Relaxed structures from a DFT study of interstitial H near the interface of nitrided SiO2 on 4H-SiC(11-20)

They can include metastable forms and reference structures, such as a clean host or a free molecule. Learned potentials proposed many of the starting structures, and made any amorphous part.

A periodic cell (C136H9N24O120Si214, charge +1), relaxed in HSE06:
503
Lattice="10.6618 10.0772 0 -10.6618 10.0772 0 0.2082 1.0451 27.3764" pbc="T T T"
Si -8.023 10.242 0.607
Si 2.637 10.246 0.612
C -7.937 12.205 0.574
C 2.729 12.201 0.584
Si 0.952 2.88 0.651
Si -0.706 5.386 0.692
Si -4.46 7.813 0.722
Si 6.205 7.824 0.716
C -4.356 9.687 0.714
C 6.307 9.693 0.714
Si -2.646 10.478 0.735
Si 8.023 10.486 0.734
Si 0.954 12.954 0.653
Si -0.702 15.459 0.686
Si 4.594 5.273 0.8
Si 0.953 7.84 0.792
Si -4.397 12.923 0.795
Si 6.266 12.932 0.796
Si 4.592 15.359 0.795
Si 0.953 17.917 0.779
N -4.449 4.602 0.915
N 0.879 4.643 0.871
N -6.029 7.031 0.926
N -0.626 7.132 0.93
N -9.649 9.601 0.866
N 1.017 9.599 0.878
N -2.813 12.226 0.928
N 7.849 12.228 0.93
N -4.449 14.678 0.914
N 0.88 14.714 0.868
N -0.632 17.208 0.908
N 4.642 7.03 0.983
C 0.042 2.127 2.143
C -1.725 4.668 2.133
C 7.235 7.166 2.134
C -7.04 9.656 2.137
C 0.042 12.202 2.144
C -1.721 14.741 2.131
Si 0.085 0.237 2.179
Si -1.749 2.779 2.186
C 3.575 4.623 2.224
Si -3.496 5.283 2.21
Si 1.815 5.262 2.22
C -3.45 7.169 2.162
Si -7.008 7.748 2.219
Si -1.678 7.797 2.192
Si 3.641 7.772 2.216
C -1.696 9.698 2.164
C 3.63 9.654 2.157
C 8.97 9.7 2.162
Si -5.283 10.333 2.21
Si 0.074 10.315 2.183
Si 5.385 10.351 2.206
Si -7.083 12.798 2.206
Si -1.749 12.849 2.186
Si 3.583 12.823 2.214
C 3.584 14.716 2.234
Si -3.487 15.349 2.202
Si 1.822 15.347 2.214
C 1.883 17.227 2.23
Si -1.65 17.877 2.179
C 1.897 7.147 2.257
C -5.316 12.217 2.256
C 5.346 12.224 2.259
Si 0.916 2.745 3.73
Si 4.489 5.187 3.75
Si -0.844 5.281 3.733
Si -4.36 7.795 3.739
Si 6.407 7.835 3.683
C -9.721 9.684 3.748
C -4.373 9.688 3.736
C 6.295 9.696 3.729
Si -7.94 10.289 3.717
Si -2.592 10.321 3.74
Si 2.709 10.307 3.72
Si 8.087 10.335 3.738
C -7.971 12.189 3.734
C 2.692 12.196 3.736
Si 0.915 12.83 3.73
Si -0.835 15.358 3.73
C 0.932 4.642 3.758
C -4.376 4.66 3.768
C 4.563 7.124 3.814
C -6.139 7.173 3.776
C -0.834 7.182 3.76
Si 0.94 7.798 3.764
C 0.937 9.687 3.752
C -2.595 12.223 3.758
C 8.066 12.23 3.759
Si -4.385 12.827 3.768
Si 6.273 12.846 3.771
C -4.372 14.729 3.761
C 0.936 14.721 3.756
Si 4.496 15.351 3.771
C -0.825 17.26 3.754
Si 0.966 17.869 3.76
H 5.045 7.02 4.808
Si 0.065 0.239 5.289
C 0.049 2.132 5.28
Si -1.722 2.763 5.297
C 3.6 4.634 5.292
C -1.723 4.651 5.278
Si -3.498 5.283 5.297
Si 1.818 5.26 5.293
C -3.486 7.176 5.281
C 1.81 7.164 5.298
C 7.178 7.182 5.265
Si -7.038 7.795 5.297
Si -1.717 7.8 5.294
C -7.047 9.684 5.269
C -1.718 9.688 5.283
C 3.607 9.698 5.269
C 8.948 9.689 5.28
Si -5.267 10.312 5.278
Si 0.054 10.319 5.293
Si 5.4 10.319 5.28
C -5.282 12.209 5.291
C 0.049 12.211 5.281
C 5.38 12.207 5.291
Si -7.066 12.812 5.282
Si -1.724 12.836 5.295
Si 3.599 12.83 5.281
C -1.721 14.728 5.274
C 3.605 14.717 5.295
Si 1.828 15.35 5.291
Si -3.491 15.352 5.293
C 1.845 17.246 5.292
Si -1.697 17.88 5.291
Si 3.512 7.851 5.37
Si 0.938 2.753 6.822
C -4.389 4.649 6.828
C 0.939 4.643 6.827
Si -0.836 5.278 6.822
Si 4.491 5.267 6.832
C -6.156 7.172 6.831
C -0.833 7.173 6.827
C 4.493 7.18 6.821
Si -4.382 7.798 6.817
Si 0.929 7.8 6.844
Si 6.287 7.812 6.82
C -9.714 9.684 6.828
C -4.385 9.687 6.814
C 0.944 9.687 6.832
C 6.278 9.691 6.813
Si -7.939 10.313 6.818
Si -2.61 10.32 6.822
Si 2.712 10.331 6.833
Si 8.059 10.324 6.821
C -7.948 12.207 6.823
C -2.616 12.216 6.829
C 2.714 12.214 6.823
C 8.046 12.215 6.829
Si -4.393 12.836 6.826
Si 0.936 12.837 6.822
Si 6.27 12.839 6.828
C -4.391 14.732 6.824
C 0.941 14.723 6.824
Si -0.83 15.357 6.82
Si 4.497 15.354 6.83
C -0.823 17.251 6.821
Si 0.955 17.873 6.824
C -3.492 7.174 8.346
C 7.17 7.175 8.338
Si -5.275 10.32 8.35
C 0.05 2.132 8.357
Si -1.726 2.758 8.369
C -1.725 4.646 8.357
C 3.603 4.648 8.359
Si -3.499 5.281 8.362
Si 1.827 5.276 8.363
C 1.839 7.173 8.353
Si -7.046 7.798 8.366
Si -1.721 7.798 8.361
Si 3.61 7.803 8.379
C -7.052 9.688 8.357
C -1.72 9.687 8.357
C 3.609 9.69 8.358
C 8.944 9.687 8.355
Si 0.053 10.32 8.377
Si 5.386 10.325 8.353
C -5.284 12.215 8.351
C 0.049 12.211 8.357
C 5.378 12.215 8.353
Si -7.059 12.832 8.366
Si -1.727 12.836 8.368
Si 3.603 12.84 8.369
C -1.725 14.725 8.353
C 3.606 14.726 8.36
Si -3.497 15.358 8.36
Si 1.83 15.356 8.36
C 1.841 17.25 8.351
Si -1.712 17.876 8.354
Si 0.059 20.393 8.372
Si 0.931 2.752 9.9
C 0.937 4.642 9.891
C -4.39 4.652 9.893
Si -0.839 5.274 9.898
Si 4.499 5.28 9.894
C -6.15 7.178 9.899
C -0.821 7.17 9.883
C 4.513 7.177 9.898
Si -4.376 7.801 9.882
Si 0.954 7.795 9.892
Si 6.288 7.802 9.88
C -9.714 9.684 9.917
C -4.384 9.689 9.875
C 0.947 9.685 9.919
C 6.279 9.689 9.874
Si -7.939 10.315 9.905
Si -2.608 10.319 9.897
Si 2.721 10.319 9.91
Si 8.056 10.32 9.896
C -7.952 12.212 9.907
C -2.621 12.213 9.904
C 2.71 12.213 9.908
C 8.041 12.212 9.904
Si -4.397 12.84 9.887
Si 0.931 12.832 9.9
Si 6.266 12.842 9.888
C -4.389 14.729 9.889
C 0.937 14.72 9.89
Si -0.838 15.352 9.896
Si 4.499 15.359 9.894
C -0.821 17.247 9.88
Si 0.957 17.872 9.886
C 0.04 2.128 11.43
C -1.739 4.64 11.437
C 3.618 4.656 11.424
Si -3.511 5.286 11.431
Si 1.833 5.267 11.422
C -3.481 7.182 11.404
C 1.853 7.174 11.404
C 7.181 7.182 11.4
Si -7.029 7.799 11.443
Si -1.696 7.8 11.418
Si 3.632 7.799 11.445
C -7.049 9.696 11.446
C -1.721 9.692 11.432
C 3.613 9.696 11.447
C 8.942 9.691 11.431
Si -5.263 10.324 11.408
Si 5.399 10.325 11.408
C -5.282 12.225 11.412
C 0.04 12.206 11.43
C 5.38 12.225 11.412
C -1.739 14.718 11.435
C 3.618 14.734 11.425
Si 1.833 15.345 11.421
Si -3.51 15.363 11.43
C 1.853 17.251 11.402
Si -1.694 17.877 11.415
Si -1.743 2.746 11.456
Si 0.055 10.309 11.473
Si -7.07 12.841 11.451
Si -1.743 12.823 11.456
Si 3.591 12.843 11.452
Si 0.057 20.385 11.471
Si -0.818 5.284 12.947
C -0.769 7.17 12.94
C -4.366 9.693 12.942
C 6.297 9.693 12.941
Si -0.817 15.361 12.945
C -0.768 17.248 12.938
Si 0.889 2.719 12.998
C 0.929 4.624 12.961
Si 4.481 5.289 12.985
C -6.105 7.172 13.003
C 4.558 7.172 13.002
Si -4.34 7.797 12.962
Si 0.998 7.789 12.959
Si 6.323 7.798 12.96
Si -7.955 10.338 12.993
Si -2.589 10.299 13.001
Si 2.706 10.338 12.994
Si 8.074 10.299 13
C -7.997 12.222 13.026
C -2.644 12.204 13.027
C 2.664 12.222 13.027
C 8.018 12.204 13.027
Si -4.412 12.848 12.967
Si 0.888 12.797 12.998
Si 6.249 12.848 12.968
C -4.396 14.738 13.002
C 0.929 14.701 12.96
C 6.265 14.738 13.004
Si 4.48 15.367 12.985
Si 0.999 17.866 12.957
C 0.952 9.678 13.068
C 0.952 19.755 13.067
N 2.02 7.105 14.215
N -5.442 12.218 14.235
N 5.22 12.218 14.236
N -3.331 17.215 14.248
N 2.018 17.182 14.214
N -0.09 2.003 14.303
N 3.489 4.625 14.29
N -3.332 7.138 14.251
N -1.648 9.578 14.331
N 9.014 9.578 14.329
N -0.091 12.08 14.304
N 3.488 14.703 14.292
Si 1.882 5.373 14.39
Si -1.723 7.817 14.416
Si -5.315 10.458 14.359
Si 5.348 10.458 14.359
Si -3.417 15.46 14.448
Si 1.882 15.45 14.39
Si -1.722 17.894 14.414
Si -1.669 2.768 14.521
C -1.662 4.67 14.531
Si -3.418 5.383 14.45
Si -7.073 7.823 14.465
Si 3.59 7.823 14.465
C -7.011 9.688 14.465
C 3.651 9.688 14.465
Si -1.669 12.845 14.52
Si -7.019 12.952 14.456
Si 3.642 12.953 14.457
C -1.662 14.748 14.53
Si -0.064 10.331 14.556
Si -0.063 20.408 14.555
H -7.519 10.043 15.371
H 3.144 10.042 15.371
O -4.321 10.122 15.575
O 6.342 10.121 15.574
O 0.918 5.162 15.704
O -1.016 7.113 15.723
O 0.917 15.239 15.704
O -1.016 17.191 15.721
O -4.201 4.943 15.791
H 8.416 12.35 15.787
H -2.246 12.351 15.787
O -4.201 15.022 15.789
Si -0.68 5.507 15.899
O -6.495 7.325 15.895
O 4.17 7.326 15.894
Si -0.68 15.585 15.899
O -7.511 12.606 15.983
O 3.15 12.605 15.984
O 0.438 9.911 16.075
O 0.438 19.988 16.074
O 4.156 4.683 17.105
O 4.155 14.759 17.106
Si -4.284 10.017 17.158
Si 6.38 10.018 17.157
Si -4.927 15.132 17.21
Si 5.734 15.132 17.211
O -1.113 5.075 17.394
Si -6.039 7.597 17.418
Si 4.626 7.597 17.418
Si -7.324 13.403 17.401
Si 3.337 13.402 17.402
O -1.113 15.154 17.394
O -5.546 9.122 17.605
O 5.119 9.122 17.606
O -2.915 9.332 17.599
O 7.749 9.333 17.597
O -4.835 6.569 17.749
O 5.829 6.569 17.749
Si 0.528 9.976 17.71
Si 0.528 20.053 17.71
O -4.26 11.49 17.765
O 6.402 11.492 17.762
O 0.409 1.445 18.124
O 1.906 3.576 18.073
O 0.409 11.522 18.124
O 1.906 13.653 18.076
O -4.255 14.08 18.224
O 6.406 14.08 18.226
O -8.723 9.419 18.267
O 1.939 9.418 18.267
O 3.418 7.333 18.453
O -6.439 12.591 18.494
O 4.223 12.589 18.495
O 3.417 17.409 18.454
O -0.601 9.164 18.553
O -0.6 19.241 18.553
Si -4.833 12.651 18.699
Si 5.829 12.65 18.699
Si 0.946 2.669 19.008
Si -0.788 5.029 18.975
Si -2.147 9.291 19.011
Si 8.515 9.29 19.009
Si 0.944 12.746 19.009
Si -0.79 15.106 18.975
O 0.437 6.037 19.32
Si -7.926 8.497 19.339
Si 2.737 8.497 19.337
O 0.436 16.112 19.323
O -0.348 3.54 19.417
O -0.351 13.617 19.416
O -2.766 8.032 19.806
O -2.767 18.108 19.803
O -2.044 5.5 19.89
O -2.406 10.597 19.943
O 8.256 10.595 19.942
O -2.046 15.577 19.89
O -6.728 9.3 20.061
O 3.935 9.3 20.06
O -4.354 12.423 20.207
O 6.307 12.419 20.206
O -8.865 12.259 20.287
O 1.79 12.258 20.292
O 1.787 7.895 20.502
O 1.784 17.973 20.502
Si 0.661 6.776 20.744
Si 0.659 16.854 20.747
Si -2.226 6.864 20.765
Si -2.229 16.94 20.763
Si -3.464 11.298 20.954
Si 7.198 11.295 20.953
O -0.759 7.39 21.234
O -0.763 17.467 21.235
O -4.53 10.169 21.443
O 6.132 10.166 21.444
Si -6.108 9.783 21.465
Si 4.553 9.786 21.464
O -6.933 11.113 21.826
O 3.734 11.121 21.82
Si -8.317 11.919 21.751
Si 2.344 11.918 21.753
O 1.033 5.705 21.906
O 1.031 15.785 21.911
O -3.192 6.619 22.027
O -3.197 16.697 22.025
O -2.62 12.055 22.115
O 8.042 12.053 22.114
O -6.347 8.598 22.537
O 4.304 8.605 22.54
O 1.183 11.05 22.487
O -9.489 11.061 22.482
O -7.999 13.24 22.637
O 2.658 13.239 22.64
O -0.986 4.121 22.663
O -0.989 14.201 22.666
Si -2.343 3.28 23.039
Si -2.347 13.359 23.041
O -3.666 14.304 22.952
O 7 14.303 22.955
Si 0.181 5.156 23.17
Si 0.178 15.234 23.174
Si -3.816 5.805 23.292
Si -3.822 15.883 23.288
O -5.349 6.32 23.556
O 5.307 6.324 23.554
Si -5.715 7.895 23.838
Si 4.942 7.898 23.835
O -0.467 6.366 23.994
O -0.474 16.445 23.996
O -4.263 8.539 24.068
O 6.397 8.542 24.055
Si 1.021 10.85 24.079
Si -9.638 10.85 24.074
Si 2.321 3.392 24.197
O 1.206 4.539 24.246
Si 2.319 13.469 24.201
O 1.202 14.614 24.25
O -0.527 10.733 24.449
O -8.758 9.594 24.537
O 10.138 10.723 24.452
O 1.891 9.59 24.556
O -2.095 12.86 24.568
O 8.573 12.855 24.565
O -2.962 5.995 24.667
O -2.97 16.073 24.665
O -9.008 12.139 24.825
O 1.656 12.136 24.83
O -3.1 10.521 25.041
O 7.561 10.519 25.043
Si -1.558 6.665 25.122
O -6.651 8.236 25.13
O 4.013 8.241 25.135
O -1.771 8.262 25.067
O -7.065 13.832 25.106
O 3.596 13.823 25.11
Si -1.564 16.736 25.126
O -1.783 18.334 25.088
Si -3.227 8.933 25.21
Si 7.424 8.932 25.204
Si -1.772 11.416 25.2
Si 8.893 11.411 25.197
Si -7.808 9.178 25.769
Si 2.853 9.177 25.778
O -1.12 6.137 26.593
O -3.751 8.4 26.636
O 6.86 8.4 26.621
O -7.267 10.492 26.624
O 3.4 10.487 26.638
Si -6.617 14.074 26.63
Si 4.047 14.068 26.633
O -1.128 16.199 26.593
H 0.419 3.624 26.791
O 1.919 8.368 26.827
O -1.494 11.412 26.788
O 9.168 11.412 26.786
O 5.596 13.548 26.85
O -5.068 13.556 26.846
H 0.425 13.689 26.793
O 1.904 18.449 26.804
O 4.117 5.625 26.867
O 4.116 15.691 26.869
H -4.686 11.076 27.199
H 5.98 11.083 27.198

A periodic cell (C136H9N24O120Si214, net moment 1 μB), relaxed in HSE06:
503
Lattice="10.6618 10.0772 0 -10.6618 10.0772 0 0.2082 1.0451 27.3764" pbc="T T T"
Si -8.029 10.245 0.616
Si 2.63 10.248 0.614
C -7.94 12.206 0.581
C 2.721 12.208 0.581
Si 0.949 2.881 0.656
Si -0.711 5.386 0.694
Si -4.463 7.814 0.728
Si 6.198 7.815 0.726
C -4.36 9.687 0.718
C 6.301 9.689 0.718
Si -2.65 10.48 0.742
Si 8.012 10.481 0.741
Si 0.949 12.959 0.656
Si -0.708 15.464 0.693
Si 4.588 5.281 0.799
Si 0.937 7.842 0.786
Si -4.401 12.928 0.802
Si 6.261 12.93 0.802
Si 4.59 15.36 0.799
Si 0.939 17.919 0.787
N -4.452 4.602 0.917
N 0.873 4.642 0.869
N -6.032 7.033 0.927
N 4.629 7.033 0.925
N -0.648 7.134 0.916
N -9.656 9.603 0.87
N 1.005 9.604 0.869
N -2.817 12.227 0.931
N 7.845 12.227 0.931
N -4.452 14.679 0.912
N 0.875 14.719 0.869
N -0.645 17.212 0.917
C 0.038 2.126 2.146
C -1.729 4.667 2.134
C -7.043 9.654 2.139
C 3.617 9.66 2.138
C 0.038 12.204 2.146
C -1.726 14.743 2.132
Si 0.075 0.237 2.185
Si -1.753 2.776 2.189
C 3.58 4.638 2.235
Si -3.499 5.282 2.212
Si 1.818 5.27 2.216
C -3.454 7.169 2.165
C 1.876 7.151 2.231
C 7.21 7.169 2.161
Si -7.013 7.749 2.222
Si -1.68 7.796 2.193
Si 3.644 7.753 2.212
C -1.699 9.698 2.166
C 8.963 9.699 2.167
Si -5.288 10.336 2.213
Si 0.074 10.314 2.185
Si 5.374 10.342 2.212
Si -7.082 12.819 2.216
Si 3.579 12.821 2.215
Si -1.753 12.852 2.19
C 3.58 14.717 2.235
Si 1.817 15.348 2.217
Si -3.495 15.356 2.206
C 1.878 17.228 2.232
Si -1.678 17.874 2.192
C -5.32 12.217 2.259
C 5.342 12.222 2.26
Si 0.916 2.75 3.731
Si -0.842 5.281 3.732
Si -4.362 7.795 3.741
Si 6.305 7.807 3.733
C -4.375 9.687 3.738
C 0.938 9.685 3.75
C 6.287 9.695 3.736
Si -7.944 10.291 3.718
Si -2.592 10.321 3.742
Si 2.716 10.297 3.718
Si 8.07 10.327 3.741
C -7.973 12.188 3.735
C 2.69 12.194 3.736
Si 0.915 12.828 3.732
Si -0.842 15.358 3.734
C 0.93 4.643 3.756
C -4.378 4.659 3.769
Si 4.5 5.267 3.782
C -6.142 7.172 3.777
C -0.83 7.182 3.758
C 4.517 7.184 3.772
Si 0.957 7.792 3.761
C -9.724 9.684 3.75
C -2.598 12.222 3.761
C 8.062 12.228 3.761
Si -4.39 12.833 3.77
Si 6.27 12.844 3.773
C -4.367 14.718 3.752
C 0.933 14.72 3.758
Si 4.494 15.35 3.772
C -0.828 17.259 3.758
Si 0.959 17.868 3.762
Si 0.061 0.24 5.289
C 0.048 2.132 5.282
Si -1.724 2.761 5.296
C 3.584 4.62 5.295
C -1.724 4.65 5.278
Si -3.498 5.282 5.297
Si 1.821 5.269 5.29
H 5.382 6.082 5.284
C -3.484 7.175 5.281
C 1.841 7.168 5.293
C 7.184 7.186 5.28
Si -7.041 7.794 5.297
Si -1.711 7.797 5.291
Si 3.612 7.807 5.297
C -7.048 9.683 5.27
C -1.716 9.685 5.282
C 3.612 9.691 5.27
C 8.946 9.691 5.282
Si -5.269 10.312 5.278
Si 0.059 10.315 5.289
Si 5.393 10.318 5.278
C -5.283 12.206 5.295
C 0.048 12.209 5.282
C 5.379 12.211 5.295
Si -7.068 12.816 5.281
Si -1.725 12.837 5.296
Si 3.597 12.827 5.281
C -1.724 14.726 5.278
C 3.603 14.716 5.296
Si 1.826 15.348 5.291
Si -3.509 15.355 5.296
C 1.844 17.245 5.293
Si -1.702 17.88 5.291
Si 0.94 2.755 6.82
C -4.388 4.649 6.829
C 0.938 4.644 6.827
Si -0.832 5.279 6.819
Si 4.503 5.272 6.816
C -6.156 7.171 6.831
C -0.824 7.172 6.824
C 4.502 7.183 6.837
Si -4.381 7.797 6.815
Si 0.95 7.795 6.824
Si 6.285 7.809 6.821
C -9.715 9.683 6.83
C -4.384 9.684 6.815
C 0.947 9.684 6.83
C 6.278 9.692 6.816
Si -7.941 10.313 6.817
Si -2.607 10.316 6.82
Si 2.72 10.319 6.818
Si 8.056 10.322 6.821
C -7.948 12.204 6.825
C -2.613 12.209 6.831
C 2.714 12.21 6.824
C 8.046 12.215 6.831
Si -4.391 12.827 6.829
Si 0.938 12.833 6.819
Si 6.269 12.838 6.826
C -4.378 14.708 6.845
C 0.941 14.721 6.826
Si -0.832 15.356 6.817
Si 4.496 15.352 6.828
C -0.822 17.25 6.824
Si 0.953 17.872 6.824
C -3.488 7.173 8.345
C 7.175 7.173 8.346
Si -5.275 10.317 8.349
Si 5.386 10.322 8.35
C 0.05 2.131 8.357
Si -1.725 2.757 8.367
C -1.724 4.646 8.356
C 3.607 4.647 8.359
Si -3.497 5.281 8.359
Si 1.832 5.276 8.357
C 1.841 7.171 8.352
Si -7.045 7.796 8.364
Si -1.714 7.795 8.354
Si 3.611 7.802 8.372
C -7.052 9.685 8.358
C -1.717 9.684 8.357
C 3.609 9.691 8.359
C 8.945 9.686 8.357
Si 0.058 10.316 8.37
C -5.284 12.208 8.356
C 0.051 12.208 8.357
C 5.378 12.214 8.354
Si -7.058 12.835 8.363
Si -1.725 12.833 8.366
Si 3.603 12.836 8.364
C -1.72 14.722 8.357
C 3.606 14.724 8.361
Si -3.494 15.355 8.363
Si 1.831 15.353 8.357
C 1.843 17.248 8.352
Si -1.712 17.873 8.354
Si 0.059 20.393 8.37
Si 0.933 2.752 9.897
C 0.939 4.641 9.89
C -4.388 4.65 9.893
Si -0.837 5.273 9.894
Si 4.5 5.279 9.889
C -6.148 7.176 9.899
C -0.819 7.168 9.882
C 4.514 7.177 9.9
Si -4.373 7.799 9.878
Si 0.957 7.793 9.885
Si 6.289 7.8 9.879
C -9.713 9.683 9.918
C -4.382 9.686 9.876
C 0.948 9.683 9.918
C 6.28 9.688 9.875
Si -7.938 10.315 9.903
Si -2.606 10.317 9.893
Si 2.723 10.317 9.905
Si 8.056 10.318 9.894
C -7.951 12.21 9.908
C -2.62 12.211 9.904
C 2.711 12.212 9.909
C 8.042 12.211 9.904
Si -4.396 12.838 9.885
Si 0.932 12.83 9.897
Si 6.266 12.84 9.885
C -4.388 14.727 9.895
C 0.939 14.718 9.891
Si -0.836 15.35 9.894
Si 4.5 15.357 9.891
C -0.818 17.246 9.882
Si 0.959 17.87 9.884
C 0.041 2.127 11.43
C -1.738 4.639 11.436
C 3.62 4.655 11.424
Si -3.509 5.285 11.428
Si 1.835 5.266 11.418
C -3.48 7.181 11.404
C 1.854 7.173 11.403
C 7.182 7.181 11.404
Si -7.027 7.797 11.44
Si -1.694 7.798 11.414
Si 3.634 7.797 11.442
C -7.048 9.694 11.446
C -1.719 9.69 11.432
C 3.614 9.695 11.447
C 8.943 9.69 11.432
Si -5.262 10.322 11.405
Si 5.4 10.323 11.405
C -5.281 12.223 11.413
C 0.041 12.204 11.43
C 5.381 12.224 11.413
Si -7.069 12.841 11.448
Si 3.593 12.841 11.449
C -1.737 14.716 11.436
C 3.62 14.733 11.425
Si 1.835 15.343 11.419
Si -3.51 15.362 11.429
C 1.855 17.25 11.403
Si -1.694 17.875 11.414
Si -1.742 2.745 11.453
Si 0.057 10.307 11.469
Si -1.742 12.822 11.453
Si 0.057 20.384 11.468
Si -0.816 5.283 12.943
C -0.767 7.169 12.939
C -4.364 9.692 12.941
C 6.298 9.692 12.941
Si -0.816 15.36 12.943
C -0.767 17.246 12.939
Si 0.89 2.718 12.995
C 0.931 4.623 12.96
Si 4.481 5.288 12.982
C -6.103 7.171 13.003
C 4.559 7.171 13.004
Si -4.338 7.796 12.959
Si 1 7.788 12.955
Si 6.324 7.796 12.959
Si -7.954 10.336 12.99
Si -2.587 10.298 12.998
Si 2.708 10.337 12.991
Si 8.075 10.298 12.998
C -7.997 12.22 13.026
C -2.643 12.203 13.027
C 2.665 12.221 13.027
C 8.019 12.203 13.027
Si -4.412 12.847 12.965
Si 0.889 12.796 12.995
Si 6.25 12.847 12.965
C -4.395 14.737 13.005
C 0.931 14.7 12.96
C 6.267 14.737 13.004
Si 4.482 15.366 12.983
Si 1.001 17.865 12.955
C 0.953 9.677 13.068
C 0.953 19.754 13.067
N 2.019 7.104 14.215
N -5.441 12.218 14.237
N 5.221 12.218 14.237
N 2.02 17.181 14.215
N -0.089 2.002 14.304
N 3.49 4.625 14.292
N -3.33 7.137 14.251
N -1.647 9.577 14.331
N 9.015 9.577 14.33
N -0.089 12.079 14.304
N 3.49 14.702 14.292
N -3.33 17.214 14.252
Si -3.416 5.382 14.447
Si 1.883 5.372 14.388
Si -1.721 7.815 14.412
Si -5.314 10.457 14.356
Si 5.348 10.457 14.356
Si 1.883 15.449 14.388
Si -3.416 15.459 14.448
Si -1.72 17.893 14.412
Si -1.668 2.767 14.518
C -1.661 4.669 14.529
Si -7.071 7.822 14.462
Si 3.59 7.822 14.462
C -7.01 9.687 14.464
C 3.652 9.687 14.465
Si -1.668 12.844 14.518
Si -7.019 12.951 14.453
Si 3.643 12.952 14.453
C -1.661 14.747 14.53
Si -0.063 10.33 14.553
Si -0.062 20.407 14.552
H -7.519 10.042 15.369
H 3.143 10.042 15.37
O -4.323 10.121 15.576
O 6.339 10.121 15.576
O 0.919 5.162 15.704
O -1.016 7.113 15.722
O 0.919 15.239 15.704
O -1.015 17.19 15.722
O -4.197 4.945 15.792
H -2.243 12.351 15.787
H 8.418 12.351 15.787
O -4.197 15.022 15.793
Si -0.679 5.507 15.896
O -6.494 7.327 15.895
O 4.168 7.327 15.896
Si -0.678 15.584 15.896
O -7.512 12.606 15.983
O 3.15 12.606 15.983
O 0.437 9.913 16.076
O 0.438 19.99 16.076
O 4.156 4.684 17.106
O 4.156 14.761 17.106
Si -4.284 10.018 17.157
Si 6.378 10.018 17.157
Si -4.927 15.133 17.209
Si 5.735 15.133 17.209
O -1.112 5.076 17.393
Si -6.038 7.598 17.417
Si 4.624 7.598 17.418
Si -7.325 13.403 17.398
Si 3.337 13.403 17.398
O -1.112 15.153 17.393
O -5.544 9.122 17.609
O 5.118 9.122 17.609
O -2.914 9.335 17.599
O 7.748 9.335 17.598
O -4.835 6.569 17.75
Si 0.527 9.978 17.71
Si 0.528 20.056 17.71
O 5.826 6.569 17.751
O -4.261 11.492 17.765
O 6.401 11.491 17.765
O 0.411 1.447 18.128
O 1.907 3.578 18.074
O 0.411 11.524 18.128
O 1.907 13.655 18.074
O -4.257 14.081 18.227
O 6.405 14.081 18.226
O -8.724 9.419 18.269
O 1.938 9.419 18.269
O 3.417 7.334 18.455
O -6.44 12.591 18.493
O 4.222 12.591 18.493
O 3.417 17.411 18.454
O -0.601 9.168 18.555
O -0.601 19.245 18.555
Si -4.835 12.652 18.698
Si 5.827 12.652 18.698
Si 0.947 2.672 19.01
Si -0.789 5.032 18.973
Si -2.148 9.294 19.011
Si 8.514 9.294 19.011
Si 0.947 12.75 19.01
Si -0.789 15.109 18.973
O 0.436 6.039 19.32
Si -7.925 8.499 19.339
Si 2.736 8.499 19.339
O 0.436 16.117 19.32
O -0.348 3.543 19.416
O -0.348 13.621 19.416
O -2.768 8.033 19.803
O -2.768 18.111 19.803
O -2.045 5.503 19.888
O -2.408 10.598 19.944
O 8.253 10.598 19.943
O -2.044 15.58 19.888
O -6.727 9.3 20.062
O 3.934 9.301 20.062
O -4.358 12.422 20.206
O 6.304 12.423 20.206
O -8.866 12.265 20.291
O 1.796 12.266 20.291
O 1.785 7.896 20.503
O 1.786 17.973 20.502
Si 0.658 6.778 20.746
Si 0.658 16.855 20.745
Si -2.229 6.866 20.764
Si -2.229 16.943 20.764
Si -3.467 11.299 20.956
Si 7.195 11.299 20.955
O -0.762 7.394 21.232
O -0.762 17.471 21.232
O -4.532 10.169 21.444
O 6.129 10.17 21.444
Si -6.11 9.785 21.468
Si 4.551 9.785 21.468
O -6.934 11.117 21.822
O 3.728 11.117 21.823
Si -8.319 11.922 21.755
Si 2.343 11.923 21.756
O 1.028 5.706 21.905
O 1.028 15.783 21.905
O -3.197 6.622 22.024
O -3.197 16.699 22.024
O -2.622 12.058 22.113
O 8.04 12.058 22.113
O -6.352 8.601 22.539
O 4.31 8.601 22.539
O -9.489 11.061 22.483
O 1.172 11.063 22.483
O -7.998 13.242 22.64
O 2.664 13.243 22.64
O -0.987 4.121 22.663
O -0.987 14.198 22.664
O -3.664 14.308 22.949
O 6.997 14.307 22.948
Si -2.346 3.284 23.042
Si -2.347 13.361 23.042
Si 0.178 5.156 23.173
Si 0.178 15.234 23.173
Si -3.821 5.809 23.291
Si -3.821 15.886 23.291
O -5.355 6.324 23.553
O 5.307 6.324 23.553
Si -5.723 7.897 23.844
Si 4.938 7.898 23.844
O -0.475 6.367 23.991
O -0.475 16.445 23.99
O -4.271 8.54 24.073
O 6.39 8.54 24.071
Si -9.643 10.854 24.078
Si 1.018 10.855 24.078
Si 2.322 3.395 24.203
O 1.207 4.543 24.245
Si 2.322 13.473 24.203
O 1.208 14.621 24.245
O -0.53 10.736 24.449
O 10.132 10.736 24.448
O -8.765 9.597 24.539
O 1.897 9.598 24.537
O -2.096 12.861 24.567
O 8.566 12.861 24.567
O -2.967 5.996 24.663
O -2.966 16.074 24.664
O -9.011 12.143 24.825
O 1.65 12.144 24.825
O -3.102 10.522 25.032
O 7.559 10.523 25.029
Si -1.562 6.665 25.125
O -6.664 8.237 25.13
O 3.998 8.238 25.13
O -1.777 8.262 25.062
O -7.064 13.827 25.109
O 3.598 13.828 25.11
Si -1.561 16.743 25.125
O -1.777 18.34 25.062
Si -3.232 8.935 25.213
Si 7.43 8.936 25.211
Si -1.775 11.416 25.203
Si 8.887 11.417 25.202
Si -7.819 9.181 25.778
Si 2.842 9.181 25.777
O -1.125 6.132 26.591
O -3.755 8.403 26.638
O 6.905 8.406 26.636
O -7.276 10.493 26.628
O 3.385 10.494 26.627
Si -6.62 14.071 26.64
Si 4.043 14.072 26.639
O -1.123 16.21 26.59
H 0.418 3.618 26.796
O 1.887 8.377 26.805
O -1.503 11.411 26.789
O 9.158 11.411 26.788
H 0.418 13.696 26.796
O 1.888 18.453 26.807
O 4.113 5.618 26.867
O -5.07 13.55 26.85
O 5.592 13.551 26.851
O 4.115 15.696 26.867
H -4.691 11.078 27.204
H 5.971 11.08 27.203
